Relaxed structures: Fm-3m Co2MnGe(100) on F-43m AlP(100)

2 cells of Co2MnGe(100) on 2 of AlP(100), with [010] along [001]; the film is strained by −3.6% and −3.6% in the plane and +4.0% along its normal. The learned potential PET-MAD placed the film on the substrate, for up to three pairs of terminations. DFT then relaxed up to 6 Å on each side of the interface, with the rest of the substrate held and the rest of the film rigid, and the same atoms of each slab alone.

The interface (14 Al, 20 Co, 10 Ge, 10 Mn and 14 P atoms), relaxed in r2SCAN+rVV10:
68
Lattice="3.8633 3.8633 0 -3.8633 3.8633 0 0 0 44.8" pbc="T T F"
P -1.929 3.616 6.92
P 1.932 4.116 6.92
Al -1.928 5.798 6.948
Al -3.862 3.863 8.328
Al 0 3.86 8.33
P 0.017 1.929 9.72
P -0.017 5.794 9.718
Al -1.929 5.796 11.095
Al 1.932 5.794 11.07
P -1.932 3.863 12.447
P 1.932 3.863 12.447
Al 0 0 13.813
Al 0 3.863 13.813
P 0 1.932 15.179
P 0 5.795 15.179
Al -1.932 1.932 16.545
Al 1.932 1.932 16.545
P -1.932 3.863 17.911
P 1.932 3.863 17.911
Al 0 0.087 19.27
Al 0 3.776 19.27
P 0 5.795 20.436
P 0 1.93 20.794
Al -1.649 5.794 21.99
Al 1.649 5.794 21.991
Al 0.001 1.931 23.299
P -1.932 3.863 23.398
P 1.932 3.862 23.398
Co -1.889 5.795 24.505
Co 1.89 5.795 24.504
Co 0 3.866 24.575
Co 0 7.723 24.575
Ge 0 1.931 26.128
Mn -1.931 3.863 26.113
Mn 1.932 3.863 26.112
Ge 0.001 5.794 26.113
Co 0 3.864 27.575
Co -1.927 5.794 27.575
Co 1.929 5.794 27.575
Co 0 7.724 27.575
Mn 0.001 1.931 29.073
Ge -1.931 3.863 29.082
Ge 1.932 3.863 29.082
Mn 0 5.794 29.075
Co -1.931 1.931 30.558
Co -3.863 3.863 30.558
Co 0.001 3.863 30.558
Co -1.931 5.794 30.558
Ge 0.001 1.931 32.031
Mn -1.931 3.863 32.031
Mn 1.932 3.863 32.031
Ge 0.001 5.794 32.031
Co -1.931 1.931 33.505
Co -3.863 3.863 33.505
Co 0.001 3.863 33.505
Co -1.931 5.794 33.505
Mn 0.001 1.931 34.979
Ge -1.931 3.863 34.979
Ge 1.932 3.863 34.979
Mn 0.001 5.794 34.979
Co -1.931 1.931 36.453
Co -3.863 3.863 36.453
Co 0.001 3.863 36.453
Co -1.931 5.794 36.453
Ge 0.001 1.931 37.927
Mn -1.931 3.863 37.927
Mn 1.932 3.863 37.927
Ge 0.001 5.794 37.927

The strained slab of Fm-3m Co2MnGe(100) alone (20 Co, 10 Ge and 10 Mn atoms), relaxed in r2SCAN+rVV10:
40
Lattice="3.8633 3.8633 0 -3.8633 3.8633 0 0 0 26.88" pbc="T T F"
Co -1.929 1.929 6.636
Co -3.861 3.861 6.636
Co 0.003 3.861 6.636
Co -1.929 5.793 6.636
Ge 0.002 1.929 8.263
Mn -1.929 3.861 8.258
Mn 1.934 3.861 8.258
Ge 0.002 5.792 8.263
Co -1.929 1.929 9.737
Co -3.861 3.861 9.737
Co 0.002 3.861 9.737
Co -1.929 5.792 9.737
Mn 0.002 1.929 11.224
Ge -1.929 3.861 11.228
Ge 1.934 3.861 11.228
Mn 0.002 5.792 11.224
Co -1.929 1.929 12.703
Co -3.861 3.861 12.703
Co 0.002 3.861 12.703
Co -1.929 5.792 12.703
Ge 0.002 1.929 14.177
Mn -1.929 3.861 14.177
Mn 1.934 3.861 14.177
Ge 0.002 5.792 14.177
Co -1.929 1.929 15.651
Co -3.861 3.861 15.651
Co 0.002 3.861 15.651
Co -1.929 5.792 15.651
Mn 0.002 1.929 17.125
Ge -1.929 3.861 17.125
Ge 1.934 3.861 17.125
Mn 0.002 5.792 17.125
Co -1.929 1.929 18.599
Co -3.861 3.861 18.599
Co 0.002 3.861 18.599
Co -1.929 5.792 18.599
Ge 0.002 1.929 20.072
Mn -1.929 3.861 20.072
Mn 1.934 3.861 20.072
Ge 0.002 5.792 20.072

The interface (14 Al, 20 Co, 10 Ge, 10 Mn and 14 P atoms), relaxed in r2SCAN+rVV10:
68
Lattice="3.8633 3.8633 0 -3.8633 3.8633 0 0 0 48" pbc="T T F"
P -1.93 3.85 7.214
Al -3.37 3.862 8.906
Al -0.495 3.865 8.91
P 0.002 1.931 10.178
P -0.004 5.797 10.181
Al 1.932 1.963 11.561
Al 1.933 5.763 11.557
P -1.931 3.861 12.898
P 1.931 3.864 12.937
Al 0 0 14.278
Al 0 3.863 14.278
P 0 1.932 15.644
P 0 5.795 15.644
Al -1.932 1.932 17.01
Al 1.932 1.932 17.01
P -1.932 3.863 18.376
P 1.932 3.863 18.376
Al 0 0 19.742
Al 0 3.863 19.742
P 0.008 1.932 21.095
P 0.002 5.795 21.121
Al -1.904 1.932 22.468
Al 1.917 1.931 22.48
P -1.932 3.856 23.849
P 1.93 3.871 23.849
Al -0.004 3.974 25.237
Al -0.004 7.618 25.238
P 0.154 1.933 26.548
Co -1.645 5.797 27.435
Co -1.911 1.934 27.466
Co -3.731 3.833 27.566
Co 0.132 3.897 27.566
Mn 0.147 1.933 29.005
Ge -1.79 3.865 28.974
Ge 2.073 3.865 28.974
Mn 0.145 5.797 29.028
Co -1.782 1.934 30.477
Co -3.718 3.871 30.482
Co 0.146 3.86 30.481
Co -1.79 5.797 30.472
Ge 0.146 1.934 31.966
Mn -1.786 3.866 31.956
Mn 2.077 3.864 31.956
Ge 0.145 5.797 31.962
Co -1.786 1.934 33.441
Co -3.717 3.866 33.441
Co 0.146 3.865 33.441
Co -1.786 5.797 33.441
Mn 0.146 1.934 34.914
Ge -1.786 3.866 34.914
Ge 2.078 3.866 34.914
Mn 0.146 5.797 34.914
Co -1.786 1.934 36.388
Co -3.717 3.866 36.388
Co 0.146 3.865 36.388
Co -1.786 5.797 36.388
Ge 0.146 1.934 37.862
Mn -1.786 3.866 37.862
Mn 2.078 3.866 37.862
Ge 0.146 5.797 37.862
Co -1.786 1.934 39.336
Co -3.717 3.866 39.336
Co 0.146 3.865 39.336
Co -1.786 5.797 39.336
Mn 0.146 1.934 40.81
Ge -1.786 3.866 40.81
Ge 2.078 3.866 40.81
Mn 0.146 5.797 40.81

The interface (14 Al, 20 Co, 10 Ge, 10 Mn and 14 P atoms), relaxed in r2SCAN+rVV10:
68
Lattice="3.8633 3.8633 0 -3.8633 3.8633 0 0 0 46.08" pbc="T T F"
P -1.929 3.616 6.991
P 1.932 4.116 6.992
Al -1.928 5.798 7.019
Al -3.862 3.863 8.399
Al 0 3.86 8.402
P 0.017 1.929 9.792
P -0.017 5.794 9.789
Al 1.932 5.794 11.142
Al -1.929 5.796 11.167
P -1.932 3.863 12.519
P 1.932 3.863 12.519
Al 0 0 13.885
Al 0 3.863 13.885
P 0 1.932 15.251
P 0 5.795 15.251
Al -1.932 1.932 16.616
Al 1.932 1.932 16.616
P -1.932 3.863 17.982
P 1.932 3.863 17.982
Al 0 3.863 19.345
Al 0 0 19.358
P 0 1.943 20.722
P -0.001 5.784 20.723
Al -1.932 1.931 22.104
Al 1.932 1.932 22.104
P -2.155 3.863 23.462
P 2.155 3.863 23.462
Al 0 3.863 24.221
Mn -2.035 3.863 25.929
Mn 2.035 3.863 25.929
Ge 0 1.932 26.17
Ge 0 5.794 26.17
Co 0 3.863 27.534
Co 0 0 27.582
Co -1.932 1.931 27.561
Co 1.932 1.931 27.561
Ge -1.928 3.863 29.048
Ge 1.928 3.863 29.048
Mn 0 1.935 29.059
Mn 0 5.791 29.059
Co 0 0 30.534
Co -1.932 1.931 30.534
Co 1.932 1.931 30.534
Co 0 3.863 30.533
Ge 0 1.931 32.01
Mn -1.932 3.863 32.01
Mn 1.932 3.863 32.01
Ge 0 5.795 32.01
Co 0 0 33.483
Co -1.932 1.931 33.483
Co 1.932 1.931 33.483
Co 0 3.863 33.483
Mn 0 1.931 34.957
Ge -1.932 3.863 34.957
Ge 1.932 3.863 34.957
Mn 0 5.795 34.957
Co 0 0 36.431
Co -1.932 1.931 36.431
Co 1.932 1.931 36.431
Co 0 3.863 36.431
Ge 0 1.931 37.905
Mn -1.932 3.863 37.905
Mn 1.932 3.863 37.905
Ge 0 5.795 37.905
Co 0 0 39.379
Co -1.932 1.931 39.379
Co 1.932 1.931 39.379
Co 0 3.863 39.379

The strained slab of Fm-3m Co2MnGe(100) alone (20 Co, 10 Ge and 10 Mn atoms), relaxed in r2SCAN+rVV10:
40
Lattice="3.8633 3.8633 0 -3.8633 3.8633 0 0 0 26.88" pbc="T T F"
Mn -1.933 3.861 6.686
Mn 1.931 3.861 6.686
Ge 0 1.928 6.838
Ge 0.001 5.791 6.838
Co -0.002 3.859 8.269
Co -1.931 5.793 8.269
Co 1.933 5.793 8.269
Co -0.002 7.722 8.269
Mn 0 1.928 9.747
Mn 0 5.791 9.747
Ge -1.933 3.86 9.754
Ge 1.931 3.86 9.754
Co -0.001 3.86 11.225
Co -1.932 5.792 11.225
Co 1.931 5.792 11.225
Co -0.001 7.723 11.225
Ge -0.001 1.928 12.703
Mn -1.932 3.86 12.703
Mn 1.931 3.86 12.703
Ge 0 5.792 12.703
Co 0 3.86 14.177
Co -1.932 5.792 14.177
Co 1.931 5.792 14.177
Co -0.001 7.723 14.177
Mn -0.001 1.928 15.651
Ge -1.932 3.86 15.651
Ge 1.931 3.86 15.651
Mn 0 5.792 15.651
Co 0 3.86 17.125
Co -1.932 5.792 17.125
Co 1.931 5.792 17.125
Co -0.001 7.723 17.125
Ge -0.001 1.928 18.599
Mn -1.932 3.86 18.599
Mn 1.931 3.86 18.599
Ge 0 5.792 18.599
Co 0 3.86 20.072
Co -1.932 5.792 20.072
Co 1.931 5.792 20.072
Co -0.001 7.723 20.072
